Relaxed structures: amorphous SiO2/HfO2 with an oxide layer of 75% Nd and 25% Hg

Each slab has the added oxide between SiO2 below and HfO2 above. Learned potentials melted, quenched and relaxed it. DFT then relaxed only its middle, for up to 12 steps.

A slab (Hf24Hg2Nd6O107Si24), relaxed in r2SCAN:
163
Lattice="10.5 0 0 0 10.5 0 0 0 30" pbc="T T F"
O 2.502 4.258 5.402
O 5.231 5.897 5.624
O 10.445 3.09 5.82
Si 3.899 4.96 6.051
O 7.493 2.953 6.245
O 7.966 6.501 6.28
Si 1.437 3.488 6.415
O 4.702 3.563 6.379
Si 9.06 3.06 6.76
Si 6.396 6.218 6.768
O 0.376 6.528 6.793
O 3.147 6.063 7.024
O 2.119 2.193 7.079
Si 6.14 3.351 7.128
Si 9.309 6.097 7.163
O 9.16 4.525 7.405
O 5.918 7.503 7.623
O 6.425 4.864 7.705
Si 1.668 5.991 7.714
O 9.197 1.808 7.794
O 1.319 4.409 7.774
O 5.834 2.175 8.197
O 3.481 0.656 8.443
O 5.696 10.062 8.362
Si 2.323 1.757 8.631
O 9.209 6.753 8.612
Si 6.169 8.598 8.783
Si 5.029 0.92 8.862
O 7.749 8.847 8.974
O 0.892 1.212 9.153
O 1.892 6.64 9.194
Si 9.854 1.72 9.276
Si 8.73 7.79 9.717
O 2.984 2.723 9.804
O 9.827 3.198 9.94
O 9.947 8.726 10.127
O 9.121 0.727 10.315
O 5.47 8.357 10.255
O 5.055 1.194 10.449
Si 1.915 6.211 10.75
Si 4.038 2.365 11.034
O 1.168 4.812 10.965
O 8.094 7.043 10.995
Si 9.872 9.996 11.113
O 5.044 3.608 11.324
Si 10.38 3.904 11.288
O 0.97 10.224 11.338
O 3.391 6.024 11.39
O 1.269 7.477 11.516
Si 4.949 8.783 11.741
O 3.343 9.136 11.668
O 9.3 4.875 11.911
Si 1.761 8.966 11.923
O 0.197 2.706 12.341
O 6.837 5.169 12.303
Si 8.212 6.013 12.263
O 3.428 1.863 12.407
O 9.062 9.819 12.461
O 5.598 10.008 12.575
Si 5.732 4.095 12.715
O 5.091 7.473 12.717
Si 3.989 6.299 12.872
Nd 7.499 0.779 13.014
O 4.602 4.965 13.543
O 1.402 9.006 13.515
O 6.266 2.871 13.636
O 8.556 6.692 13.652
Si 0.2 2.435 13.943
O 2.829 6.787 13.904
Nd 4.146 0.774 14.162
O 9.215 1.84 14.449
O 1.302 1.39 14.488
Si 2.334 8.191 14.531
O 0.347 3.902 14.685
O 3.546 9.164 14.991
O 6.433 0.566 15.057
Nd 9.65 7.005 15.549
O 8.881 9.087 15.714
O 1.51 7.986 15.903
Nd 10.316 0.28 16.049
Nd 7.155 2.653 16.085
Si 0.021 4.017 16.293
Nd 6.659 8.963 16.336
O 4.754 3.373 16.4
O 8.919 4.243 16.474
Hg 2.751 2.925 16.684
Hg 4.772 5.441 16.692
O 4.777 7.449 16.743
O 0.78 5.375 16.772
O 0.682 2.661 16.979
O 7.759 6.826 16.97
Hf 3.139 8.727 17.127
O 4.667 10.188 17.165
O 8.354 1.053 17.291
O 1.766 10.397 17.294
O 2.608 7.208 18.437
Hf 8.36 5.763 18.488
O 10.106 7.168 18.526
O 6.913 4.334 18.557
O 2.734 4.382 18.702
Hf 1.221 5.775 18.805
O 6.69 9.436 18.768
O 10.001 4.559 18.921
O 10.068 10.021 18.972
Hf 4.888 0.215 19.059
O 3.194 9.464 19.14
Hf 1.543 0.296 19.241
Hf 8.188 0.41 19.157
O 6.307 1.604 19.248
O 3.383 1.536 19.352
O 1.035 2.022 20.077
O 8.081 7.083 20.054
Hf 10.001 8.284 20.231
O 8.542 2.005 20.263
Hf 2.945 3.281 20.298
Hf 6.699 3.339 20.259
O 4.822 7.146 20.369
Hf 2.984 7.936 20.433
Hf 10.044 3.327 20.465
Hf 6.472 8.219 20.479
O 1.175 7.01 20.559
O 4.821 3.953 20.79
O 1.311 9.541 20.839
O 1.318 4.438 20.894
O 8.288 4.454 20.924
O 8.302 9.563 20.862
O 5.03 9.774 20.884
O 3.064 3.179 22.519
O 6.566 3.181 22.518
O 10.066 3.179 22.518
O 3.065 8.429 22.522
O 6.569 8.43 22.521
O 10.067 8.429 22.52
O 3.07 0.455 22.715
O 6.57 0.456 22.712
O 10.07 0.455 22.715
O 3.071 5.705 22.715
O 6.571 5.708 22.712
O 10.072 5.706 22.715
Hf 1.32 4.591 23.005
Hf 4.821 4.592 23.002
Hf 8.32 4.593 23.003
Hf 1.319 9.841 23.006
Hf 4.82 9.843 23.004
Hf 8.319 9.842 23.005
Hf 3.071 1.928 24.103
Hf 6.571 1.929 24.101
Hf 10.07 1.928 24.103
Hf 3.072 7.176 24.105
Hf 6.572 7.177 24.104
Hf 10.072 7.177 24.105
O 1.321 0.779 24.529
O 4.822 0.781 24.528
O 8.32 0.78 24.528
O 1.317 3.221 24.478
O 4.817 3.222 24.474
O 8.317 3.222 24.474
O 1.323 6.029 24.53
O 4.823 6.03 24.529
O 8.321 6.031 24.528
O 1.317 8.471 24.48
O 4.818 8.472 24.476
O 8.32 8.472 24.478

A slab (Hf24Hg2Nd6O107Si24), relaxed in r2SCAN:
163
Lattice="10.5 0 0 0 10.5 0 0 0 29" pbc="T T F"
O 4.016 4.548 5.137
O 9.2 5.596 5.208
O 5.059 8.904 5.217
O 6.581 5.103 5.343
O 1.372 5.433 5.256
O 3.246 7.139 5.316
O 7.426 7.683 5.382
O 5.934 2.507 5.5
O 7.062 10.428 5.455
O 8.515 2.015 5.604
O 2.529 9.743 5.595
Si 2.9 5.617 5.724
O 0.161 3.307 5.776
Si 5.436 4.038 5.808
Si 7.759 6.128 5.791
O 0.315 0.647 5.906
Si 0.003 4.905 5.929
Si 3.629 8.592 5.888
Si 6.535 8.962 5.883
Si 7.073 1.446 6.034
Si 9.963 1.967 6.306
Si 1.467 10.311 6.679
O 2.956 5.472 7.349
O 5.168 4.098 7.423
O 7.894 6.068 7.402
O 0.84 8.974 7.398
O 10.377 5.223 7.528
O 3.792 8.636 7.524
O 6.391 8.9 7.522
O 7.075 1.338 7.652
O 2.117 0.875 7.753
O 9.82 1.981 7.926
O 5.305 6.587 7.883
Si 4.356 5.309 8.147
O 4.625 1.343 8.232
Si 5.158 8.145 8.265
Si 9.157 5.873 8.381
Si 6.058 1.84 8.795
Si 0.061 8.717 8.809
O 9.467 9.93 8.838
Si 3.089 1.517 8.853
O 9.761 7.306 8.907
O 2.714 3.041 9.101
Si 9.854 0.962 9.233
O 6.574 3.353 9.196
O 8.696 4.962 9.633
O 4.05 5.223 9.699
O 5.199 8.353 9.854
O 1.175 8.885 10.001
O 0.73 0.907 10.056
Si 7.354 4.314 10.221
O 3.104 0.648 10.254
O 6.182 1.189 10.325
O 8.75 1.424 10.319
Hg 1.755 4.025 10.565
O 6.391 5.48 10.814
Si 1.769 10.223 10.78
Si 4.785 5.351 11.114
Si 7.487 1.66 11.246
Si 4.571 8.233 11.356
O 7.642 3.322 11.483
O 3.316 9.216 11.521
O 4.268 6.703 11.797
O 4.441 4.055 11.958
O 1.128 5.228 11.97
O 1.193 10.398 12.31
Nd 4.655 0.574 12.429
O 5.744 8.741 12.41
O 7.13 1.187 12.709
O 3.225 2.173 13.227
Hg 6.806 7.149 13.434
Si 3.856 3.625 13.47
O 9.408 6.115 13.589
Hf 0.926 6.186 13.667
O 1.107 8.184 13.813
Si 1.418 9.781 13.794
Nd 7.691 3.39 13.965
O 3.072 4.9 14.101
O 3.031 9.947 14.064
O 5.308 3.332 14.24
O 5.335 0.089 14.635
O 7.084 5.515 14.798
O 0.669 0.015 15.047
O 9.669 3.725 15.067
Si 4.075 9.752 15.3
Hf 9.038 5.753 15.659
O 0.535 6.239 15.674
O 4.139 8.207 15.757
Hf 5.246 1.81 15.853
Nd 4.75 5.508 15.876
O 7.171 2.448 15.951
Nd 0.461 2.163 16.222
O 3.764 3.036 16.201
O 8.581 7.57 16.371
O 3.832 0.171 16.617
Nd 0.333 8.447 16.708
O 5.858 7.14 17.449
O 8.763 4.775 17.452
O 3.077 5.15 17.494
O 5.83 4.482 17.66
O 9.164 9.741 17.68
O 5.558 2.035 17.839
O 9.409 2.028 17.831
O 6.019 9.745 17.781
Hf 7.518 3.132 17.946
Hf 4.341 8.55 17.907
O 1.945 1.956 18.041
Hf 7.58 8.409 17.963
O 2.281 8.888 18.028
Hf 3.717 3.217 18.232
O 10.456 7.066 18.536
Hf 2.39 0.333 19.199
Hf 9.171 0.516 19.228
Hf 5.811 5.832 19.21
Nd 2.092 6.287 19.185
Hf 5.756 0.64 19.341
Hf 9.307 5.629 19.266
O 7.629 6.964 19.322
O 4.246 7.158 19.345
O 7.48 1.744 19.435
O 3.942 1.687 19.619
O 7.52 4.411 19.708
O 4.149 9.742 19.663
O 0.529 10.269 19.712
O 4.167 4.493 19.768
O 0.471 4.615 19.751
O 7.582 9.724 19.75
O 2.299 0.459 21.403
O 5.802 0.457 21.401
O 9.298 0.458 21.406
O 2.3 5.706 21.392
O 5.802 5.707 21.391
O 9.3 5.706 21.39
O 2.3 3.178 21.59
O 5.798 3.179 21.591
O 9.299 3.179 21.592
O 2.3 8.432 21.595
O 5.799 8.431 21.595
O 9.3 8.431 21.596
Hf 0.55 4.293 21.872
Hf 4.049 4.292 21.875
Hf 7.548 4.293 21.873
Hf 0.55 9.546 21.888
Hf 4.051 9.544 21.885
Hf 7.55 9.545 21.886
Hf 2.299 1.709 22.985
Hf 5.799 1.707 22.984
Hf 9.298 1.711 22.987
Hf 2.299 6.954 22.977
Hf 5.799 6.954 22.977
Hf 9.299 6.953 22.978
O 0.549 5.658 23.348
O 4.051 5.658 23.348
O 7.552 5.659 23.348
O 0.55 0.412 23.363
O 4.054 0.41 23.359
O 7.547 0.412 23.362
O 0.55 2.854 23.402
O 4.048 2.852 23.406
O 7.547 2.854 23.403
O 0.55 8.098 23.407
O 4.048 8.098 23.407
O 7.547 8.099 23.406

A slab (Hf24Hg2Nd6O107Si24), relaxed in r2SCAN:
163
Lattice="10.5 0 0 0 10.5 0 0 0 29" pbc="T T F"
O 6.726 3.791 5.038
O 4.233 2.712 5.108
O 1.91 1.123 5.497
O 9.252 4.657 5.534
Si 5.255 3.833 5.723
O 4.84 5.424 5.701
O 0.233 6.815 5.851
O 0.331 9.541 5.873
Si 3.357 1.663 6.024
Si 7.985 3.82 6.066
O 4.16 0.255 6.252
O 8.543 8.26 6.326
O 8.288 2.269 6.384
Si 10.364 5.351 6.489
Si 10.164 8.204 6.486
Si 1.011 0.326 6.599
O 1.026 4.237 6.632
O 6.202 9.382 6.725
O 4.175 7.852 6.858
Si 4.406 6.244 7.067
Si 4.647 9.438 7.105
O 10.489 1.35 7.304
O 2.946 2.609 7.305
O 5.408 3.419 7.319
Si 7.622 9.087 7.379
O 7.623 4.59 7.456
O 3.037 5.492 7.458
Si 8.918 1.454 7.622
Si 2.288 4.052 7.633
O 8.337 10.475 7.716
O 1.908 10.267 7.823
O 9.9 5.67 8.021
O 10.433 8.205 8.1
Si 6.268 4.406 8.309
O 5.475 5.844 8.276
O 4.267 9.809 8.646
O 7.386 8.302 8.764
O 8.599 2.178 9.02
Si 10.288 6.881 9.027
O 1.858 3.801 9.175
Si 2.783 10.299 9.169
O 6.507 3.624 9.721
O 2.756 1.283 9.834
O 1.219 6.819 9.836
Si 7.822 2.798 10.248
O 9.103 7.096 10.171
O 2.183 9.273 10.222
Si 2.076 2.674 10.321
Si 7.734 7.986 10.289
O 8.845 3.89 10.826
O 6.442 7.246 10.914
Si 2.062 7.794 10.896
O 0.633 2.371 11.027
O 3.66 7.366 11.089
O 8.003 9.353 11.143
O 7.565 1.535 11.285
O 3.157 3.317 11.361
Si 5.079 6.917 11.749
Si 10.085 3.423 11.758
O 5.009 5.276 11.75
O 0.54 4.699 12.024
Si 7.988 0.137 12.146
O 1.261 7.928 12.259
Si 3.883 4.332 12.378
O 9.3 0.082 13.062
Hg 5.677 1.747 13.141
O 9.399 2.916 13.097
O 6.706 0.064 13.222
O 2.828 5.267 13.183
O 5.314 7.542 13.239
O 4.554 3.337 13.511
Si 1.258 4.832 13.455
Nd 10.257 8.43 13.804
O 0.511 5.99 14.279
O 1.478 3.462 14.362
O 6.551 5.66 14.429
O 7.764 8.13 14.428
Si 6.364 7.266 14.497
Nd 10.234 1.744 14.746
O 1.062 10.24 14.748
Hg 8.113 4.803 15.261
Nd 3.443 2.495 15.463
Nd 6.874 10.009 15.845
O 5.701 7.843 15.902
O 5.107 0.96 16.149
O 0.316 7.995 16.13
O 8.831 0.746 16.202
O 9.577 3.881 16.206
Nd 1.712 6.007 16.183
O 3.03 7.941 16.218
Hf 1.711 9.498 16.431
O 3.334 4.341 16.637
O 2.57 0.883 16.837
Hf 4.468 7.768 17.677
O 5.52 9.536 17.938
O 7.928 2.536 18.043
O 0.353 5.688 18.02
O 8.179 5.878 17.996
O 5.511 6 18.026
O 8.052 9.555 17.954
O 0.368 9.9 18.012
Hf 4.226 0.649 18.111
O 0.089 2.432 18.122
Nd 9.481 7.751 18.066
Hf 9.149 0.848 18.201
O 4.965 2.614 18.265
Hf 9.244 4.158 18.266
Hf 4.18 4.522 18.445
O 3.017 9.234 18.432
O 3.005 6.401 18.528
O 2.636 1.015 19.539
Hf 6.632 2.517 19.622
O 2.562 4.072 19.573
Hf 6.85 6.048 19.622
Hf 6.762 9.454 19.646
Hf 1.297 2.482 19.691
Hf 1.44 5.858 19.669
Hf 1.509 9.756 19.677
O 7.84 0.775 19.817
O 7.845 4.223 19.871
O 0.588 7.792 19.926
O 7.936 7.765 19.895
O 5.324 0.689 20.024
O 5.351 7.801 19.988
O 0.094 0.755 20.147
O 0.053 4.261 20.105
O 5.357 4.356 20.145
O 1.266 2.528 21.76
O 6.516 2.53 21.759
O 1.264 6.018 21.762
O 6.515 6.02 21.762
O 1.262 9.519 21.758
O 6.512 9.524 21.756
O 9.235 9.522 21.948
O 3.988 2.521 21.96
O 9.237 2.522 21.954
O 3.986 6.018 21.961
O 9.236 6.021 21.957
O 3.984 9.516 21.954
Hf 5.098 0.768 22.242
Hf 10.35 0.772 22.24
Hf 5.103 4.27 22.248
Hf 10.352 4.271 22.244
Hf 5.098 7.768 22.244
Hf 10.349 7.771 22.241
Hf 2.514 2.518 23.347
Hf 7.764 2.52 23.344
Hf 2.512 6.016 23.349
Hf 7.764 6.021 23.347
Hf 2.511 9.514 23.345
Hf 7.763 9.52 23.34
O 1.216 0.772 23.714
O 6.467 0.774 23.713
O 1.219 4.271 23.722
O 6.47 4.274 23.723
O 1.215 7.768 23.717
O 6.468 7.775 23.715
O 3.656 0.763 23.767
O 8.908 0.768 23.765
O 3.662 4.266 23.773
O 8.911 4.269 23.767
O 3.657 7.768 23.772
O 8.908 7.774 23.766

A slab (Hf24Hg2Nd6O107Si24), relaxed in r2SCAN:
163
Lattice="10.5 0 0 0 10.5 0 0 0 30" pbc="T T F"
O 2.177 1.953 5.236
O 4.917 3.121 5.498
O 10.025 1.533 5.654
O 7.594 2.522 5.75
O 1.139 9.95 5.756
O 7.888 10.375 5.883
Si 1.027 1.058 6.014
Si 3.613 2.255 6.009
O 4.228 0.771 6.183
Si 8.544 1.323 6.299
Si 6.32 3.353 6.335
O 6.665 4.953 6.342
O 7.317 7.693 6.28
O 0.892 7.412 6.495
O 9.104 5.886 6.616
O 3.289 8.769 6.634
O 0.946 4.78 6.837
Si 1.653 8.799 6.803
Si 7.544 6.204 6.923
Si 7.343 9.203 6.883
Si 0.102 6.146 7.144
Si 4.272 9.977 7.152
O 3.107 3.1 7.309
O 5.803 9.532 7.275
O 1.308 1.248 7.62
O 6.145 2.661 7.813
Si 2.081 4.221 7.844
O 8.712 1.345 7.943
O 3.034 5.487 8.2
O 8.376 9.32 8.163
O 1.35 9.315 8.345
O 3.615 0.023 8.537
O 7.179 6.339 8.501
Si 2.012 0.276 8.731
O 10.498 6.438 8.724
Si 8.544 0.18 9.067
O 1.982 3.469 9.336
Si 6.334 2.535 9.397
O 7.207 1.146 9.839
Si 2.978 6.064 9.821
O 7.124 3.867 9.859
O 4.785 2.515 9.986
Si 7.45 5.493 9.973
O 3.695 7.449 9.981
O 1.68 0.75 10.199
Si 3.373 3.33 10.258
Si 10.383 6.381 10.304
O 9.537 10.406 10.29
O 9.034 5.481 10.446
O 3.787 4.848 10.6
O 1.442 5.925 10.666
O 6.5 6.182 11.027
O 10.116 7.817 10.971
Nd 5.479 8.091 11.339
O 7.685 9.098 11.398
Si 9.274 9.11 11.426
O 2.765 2.66 11.612
Si 1.634 1.419 11.664
O 0.291 2.103 12.17
Nd 8.538 1.379 12.392
O 2.284 0.342 12.682
O 9.942 9.762 12.754
O 7.564 3.339 13.098
O 4.157 7.917 13.088
Nd 1.431 4.294 13.224
O 9.772 4.898 13.246
O 4.677 1.221 13.632
Nd 5.214 3.474 13.641
O 3.664 5.321 13.562
Si 3.148 0.965 13.97
Si 8.425 4.458 13.983
O 7.335 5.712 14.049
O 7.523 0.516 14.095
Si 3.886 6.802 14.209
O 2.483 2.416 14.353
O 7.161 8.404 14.396
Hg 0.897 9.314 14.362
Si 6.818 6.912 15.013
O 5.207 6.799 15.203
O 2.667 7.257 15.231
Si 7.316 9.866 15.157
O 2.7 10.396 15.163
O 1.499 4.732 15.346
O 8.722 3.806 15.462
O 5.655 3.685 15.693
O 8.605 9.925 16.225
O 6.176 10.054 16.319
O 7.568 6.827 16.404
Hg 9.781 8.35 16.587
Nd 1.972 2.651 16.651
Hf 1.889 6.014 16.77
Nd 3.935 9.46 16.994
O 10.376 1.736 17.335
Hf 9.025 3.209 17.349
O 0.067 6.697 17.254
O 4.084 1.811 17.377
O 3.249 4.526 17.39
Hf 5.579 3.119 17.503
O 0.439 4.228 17.563
O 7.292 2.012 17.686
O 2.483 7.95 17.87
Hf 7.272 10.388 18.22
O 2.083 0.536 18.324
O 5.612 5.133 18.326
O 8.493 5.079 18.344
Hf 7.051 6.554 18.334
O 5.567 8.059 18.289
O 8.364 8.328 18.439
O 5.335 0.126 18.904
O 8.995 0.272 19.2
Hf 3.782 4.987 19.249
Hf 10.362 5.17 19.167
O 1.869 5.824 19.166
Hf 0.31 1.164 19.281
Hf 3.637 1.206 19.416
O 9.467 3.04 19.509
O 4.878 3.041 19.568
O 1.999 2.71 19.666
Hf 1.965 8.075 19.798
O 0.513 9.555 19.984
O 3.442 9.516 20.114
Hf 5.353 8.686 20.166
Hf 9.062 8.844 20.228
O 3.889 6.843 20.267
O 7.052 6.959 20.331
O 10.411 7.009 20.257
O 7.132 9.623 20.279
O 0.178 4.453 21.145
O 3.628 4.383 21.244
O 7.171 4.396 21.168
O 0.187 1.79 21.414
O 3.67 1.778 21.442
O 7.154 1.956 21.49
Hf 5.513 3.331 21.648
Hf 8.821 3.277 21.557
Hf 1.872 3.315 21.658
O 1.892 7.805 22.058
O 5.394 7.804 22.052
O 8.906 7.801 22.057
Hf 0.164 6.267 22.256
Hf 3.664 6.27 22.255
Hf 7.169 6.268 22.255
O 1.897 10.375 22.735
O 5.402 10.377 22.723
O 8.897 10.371 22.737
O 1.913 5.282 22.753
O 5.414 5.284 22.752
O 8.913 5.278 22.762
Hf 0.143 0.974 23.282
Hf 3.644 0.976 23.272
Hf 7.145 0.976 23.283
O 1.903 2.312 23.437
O 5.401 2.312 23.439
O 8.904 2.308 23.455
Hf 1.9 8.707 23.863
Hf 5.401 8.712 23.858
Hf 8.903 8.704 23.865
O 0.154 7.453 24.002
O 3.653 7.457 23.995
O 7.154 7.459 23.993
O 0.149 9.894 24.583
O 3.656 9.898 24.575
O 7.143 9.897 24.583

A slab (Hf24Hg2Nd6O107Si24), relaxed in r2SCAN:
163
Lattice="10.5 0 0 0 10.5 0 0 0 29" pbc="T T F"
O 7.251 0.693 5.1
O 0.292 7.362 5.131
O 4.544 0.043 5.184
O 9.718 9.804 5.216
O 3.735 7.748 5.325
O 1.915 9.595 5.255
O 0.119 4.393 5.548
O 5.562 2.706 5.574
Si 5.759 1.071 5.737
Si 0.486 8.895 5.7
Si 3.477 9.357 5.706
Si 8.717 0.44 5.832
O 9.642 1.796 5.83
O 4.323 5.068 5.83
Si 0.344 5.976 6.027
Si 3.5 6.407 6.287
Si 5.507 4.121 6.446
Si 10.071 3.192 6.543
O 1.92 6.02 6.505
O 6.832 5.11 6.577
O 9.479 6.137 6.957
O 5.866 0.78 7.333
O 8.721 3.647 7.307
O 0.529 8.757 7.334
O 3.595 9.379 7.334
O 8.28 10.356 7.303
Si 8.234 5.179 7.444
O 4.152 6.838 7.714
O 6.113 8.684 7.72
O 0.654 3.058 7.759
O 5.189 3.599 7.954
Si 6.819 10.139 7.987
Si 4.563 8.34 8.138
O 0.574 0.648 8.33
Si 0.458 9.596 8.706
O 7.739 5.862 8.791
Si 1.216 2.099 8.885
O 2.828 2.454 8.854
Si 4.255 3.162 9.218
O 9.613 9.156 9.527
O 6.866 10.261 9.612
O 4.492 8.28 9.725
O 1.657 9.274 9.781
O 4.297 4.603 10.043
O 4.901 2.126 10.285
O 0.611 2.543 10.306
O 9.515 4.707 10.258
Si 8.25 5.684 10.293
O 8.598 7.123 10.924
O 6.939 5.114 11.041
Si 9.327 8.554 11.007
Si 10.312 3.635 11.232
Si 5.352 4.97 11.216
Si 6.798 10.136 11.229
Si 4.52 8.002 11.296
Si 1.696 9.155 11.425
O 4.843 6.435 11.827
O 3.027 8.271 11.808
O 0.248 8.361 11.796
O 5.726 8.998 11.795
O 8.296 9.623 11.755
O 6.475 1.062 11.902
Si 5.15 2.058 11.911
O 9.074 2.861 11.969
O 5.243 3.732 12.299
O 0.722 4.438 12.259
O 1.701 10.45 12.31
O 4.122 1.488 12.95
Si 9.167 2.549 13.563
O 10.404 1.526 13.751
O 8.941 7.696 13.893
Nd 0.192 5.928 13.973
O 2.296 6.725 14.054
Nd 2.157 1.11 14.202
O 7.937 1.698 14.234
Nd 3.997 5.221 14.182
O 9.14 3.955 14.405
Hg 7.511 6.457 14.403
Nd 9.213 10.031 14.401
O 2.776 3.401 14.846
O 6.265 4.995 14.928
Hg 5.689 10.291 15.512
O 0.691 10.082 15.66
Nd 7.462 3.221 15.924
Nd 2.336 8.02 15.945
O 0.812 4.748 16.002
O 3.698 10.292 15.983
O 0.28 7.18 16.116
O 7.638 10.227 16.082
Si 1.834 3.521 16.166
O 3.956 6.219 16.171
O 1.035 2.131 16.273
Hf 0.604 0.464 17.469
O 2.775 3.86 17.469
O 8.889 4.501 17.479
O 9.018 1.782 17.635
Hf 0.19 5.885 17.586
O 5.816 1.623 17.791
O 5.891 4.305 17.779
Hf 4.122 5.546 18.032
O 2.191 6.609 18.037
O 5.81 6.85 18.047
O 8.976 6.974 18.036
O 5.789 9.607 17.976
O 1.826 9.361 18.063
Hf 7.59 0.245 18.214
Hf 4.096 0.311 18.224
O 2.354 1.351 18.179
O 9.534 9.824 18.313
Hf 7.422 5.609 18.421
O 0.56 4.172 18.978
Hf 9.332 2.993 19.23
Hf 5.772 2.947 19.404
Hf 2.237 2.981 19.356
Hf 2.315 8.036 19.482
Hf 5.726 8.261 19.488
Hf 9.151 8.265 19.544
O 4.009 4.048 19.58
O 3.943 9.322 19.591
O 7.57 4.06 19.697
O 7.458 9.353 19.712
O 7.52 1.579 19.814
O 0.419 1.76 19.808
O 4.009 6.83 19.826
O 4.183 1.562 19.851
O 0.444 7.305 19.865
O 7.476 6.912 19.971
O 2.254 5.183 21.5
O 5.753 5.181 21.497
O 9.251 5.184 21.5
O 2.255 10.434 21.497
O 5.752 10.43 21.498
O 9.251 10.433 21.495
O 2.254 2.46 21.692
O 5.752 2.457 21.693
O 9.252 2.46 21.692
O 2.252 7.709 21.691
O 5.752 7.706 21.692
O 9.252 7.708 21.692
Hf 0.502 1.346 21.979
Hf 4.002 1.343 21.983
Hf 7.502 1.343 21.983
Hf 0.501 6.594 21.983
Hf 4.001 6.592 21.981
Hf 7.501 6.592 21.983
Hf 2.254 3.929 23.083
Hf 5.753 3.928 23.081
Hf 9.253 3.928 23.083
Hf 2.253 9.179 23.079
Hf 5.753 9.176 23.082
Hf 9.253 9.179 23.079
O 0.502 10.472 23.449
O 0.502 2.781 23.507
O 4.003 2.779 23.51
O 7.503 2.779 23.509
O 0.502 5.222 23.456
O 4.003 5.22 23.454
O 7.5 5.219 23.455
O 0.502 8.032 23.507
O 4.002 8.028 23.506
O 7.503 8.029 23.508
O 4.002 10.469 23.455
O 7.503 10.47 23.454

A slab (Hf24Hg2Nd6O107Si24), relaxed in r2SCAN:
163
Lattice="10.5 0 0 0 10.5 0 0 0 29" pbc="T T F"
O 6.674 5.241 5.02
O 9.338 4.465 5.16
O 8.583 6.984 5.249
O 5.724 2.921 5.264
O 5.652 0.36 5.394
O 0.932 2.723 5.537
O 3.814 4.537 5.475
O 0.122 8.522 5.492
O 7.84 9.416 5.488
Si 8.158 5.497 5.649
O 5.369 8.294 5.64
O 1.144 0.239 5.734
Si 5.435 4.437 5.719
O 3.397 1.702 5.827
O 3.029 6.829 5.856
Si 9.041 8.372 5.906
Si 5.002 1.686 6.01
Si 0.051 3.935 6.114
Si 6.322 9.556 6.054
Si 1.845 1.586 6.237
O 1.177 5.092 6.337
Si 1.333 9.261 6.338
Si 2.759 5.348 6.438
O 2.973 9.179 6.381
Si 4.019 7.942 6.472
O 5.596 4.886 7.281
O 8.157 5.403 7.277
O 9.838 3.473 7.509
O 8.956 8.503 7.528
O 5.412 1.902 7.555
O 6.14 9.698 7.672
O 1.737 1.59 7.857
O 4.577 7.365 7.908
O 0.969 8.95 7.895
O 3.217 5.222 8.02
Si 8.679 4.283 8.327
Si 4.744 5.787 8.334
Si 9.995 9.21 8.54
O 9.903 0.354 8.59
O 7.448 3.324 8.785
Si 6.248 2.237 8.866
Si 0.684 1.36 9.089
Si 6.103 9.871 9.255
O 6.872 0.841 9.521
O 0.531 2.866 9.658
O 9.322 4.685 9.81
O 5.149 5.42 9.839
O 5.15 2.744 9.914
O 6.522 8.486 10.029
O 9.925 8.816 10.094
O 4.703 9.976 10.107
O 1.147 0.433 10.342
Si 0.397 4.312 10.444
O 1.151 5.711 10.438
Si 4.938 4.097 10.794
Si 5.162 8.653 11.04
Si 10.493 10.011 11.121
O 4.024 7.607 11.276
O 3.493 3.961 11.462
O 9.332 0.46 11.691
O 6.204 3.999 11.79
Nd 7.574 1.745 12.02
O 0.788 3.74 11.975
Nd 1.965 7.221 12.128
O 0.821 9.245 12.244
O 5.92 9.039 12.418
Hg 7.769 5.286 12.513
Si 2.315 3.818 12.649
O 2.514 5.261 13.409
O 3.852 10.399 13.45
O 6.22 0.915 13.545
O 2.61 2.527 13.56
O 8.283 3.32 13.55
Si 5.381 10.015 13.587
Nd 1.678 0.202 13.964
O 1.74 8.159 14.41
O 6.087 6.859 14.532
Hg 8.071 6.853 14.735
O 5.982 3.692 14.849
Nd 4.242 5.309 15.025
Si 7.582 3.405 15.07
O 5.707 9.428 15.097
Nd 4.528 1.782 15.268
O 10.425 10.167 15.518
O 9.734 7.022 15.761
Si 5.69 7.956 15.782
O 8.274 4.601 15.914
O 2.85 0.335 15.994
O 7.938 2.116 15.981
Hf 0.63 8.439 15.977
O 4.213 7.35 16.086
O 3.496 3.575 16.177
O 6.991 7.818 16.768
Nd 8.785 0.399 17.422
O 4.914 1.486 17.593
O 1.92 8.689 17.581
O 10.242 2.137 17.71
Hf 8.88 3.675 17.76
O 2.197 5.495 17.799
O 9.747 8.692 17.823
Hf 3.243 0.127 17.923
O 4.723 5.508 17.852
O 10.001 5.475 17.86
O 4.543 8.948 17.946
Hf 8.611 6.949 18.083
O 2.435 2.003 18.162
Hf 3.333 3.797 18.163
Hf 3.326 7.186 18.154
O 7.563 5.121 18.465
O 7.601 2.427 18.632
O 7.024 10.41 18.901
Hf 5.944 1.689 19.301
O 1.853 0.009 19.423
Hf 0.81 1.949 19.408
Hf 0.776 5.435 19.418
Hf 5.923 5.553 19.413
O 7.083 7.358 19.405
Hf 0.605 8.932 19.394
Hf 5.851 8.961 19.439
O 1.857 7.234 19.641
O 4.883 3.602 19.668
O 1.941 3.795 19.716
O 9.882 0.188 19.783
O 9.877 3.691 19.802
O 4.584 0.159 19.896
O 4.548 7.147 19.853
O 9.777 7.125 19.866
O 0.496 1.909 21.507
O 5.745 1.901 21.503
O 0.49 5.418 21.504
O 5.739 5.404 21.498
O 0.498 8.923 21.515
O 5.746 8.899 21.506
O 3.215 1.907 21.699
O 8.465 1.908 21.703
O 3.21 5.407 21.691
O 8.462 5.413 21.698
O 3.216 8.91 21.702
O 8.468 8.912 21.71
Hf 4.331 0.158 21.986
Hf 9.584 0.162 21.998
Hf 4.326 3.658 21.98
Hf 9.575 3.662 21.984
Hf 4.33 7.156 21.981
Hf 9.58 7.162 21.994
Hf 1.742 1.911 23.092
Hf 6.991 1.905 23.091
Hf 1.742 5.411 23.087
Hf 6.988 5.406 23.086
Hf 1.748 8.912 23.097
Hf 6.993 8.905 23.094
O 0.447 0.17 23.478
O 2.891 0.162 23.515
O 5.696 0.154 23.464
O 8.137 0.159 23.52
O 0.442 3.67 23.458
O 2.885 3.661 23.509
O 5.691 3.657 23.456
O 8.133 3.659 23.509
O 5.695 7.15 23.459
O 0.449 7.166 23.467
O 2.892 7.157 23.509
O 8.138 7.155 23.518
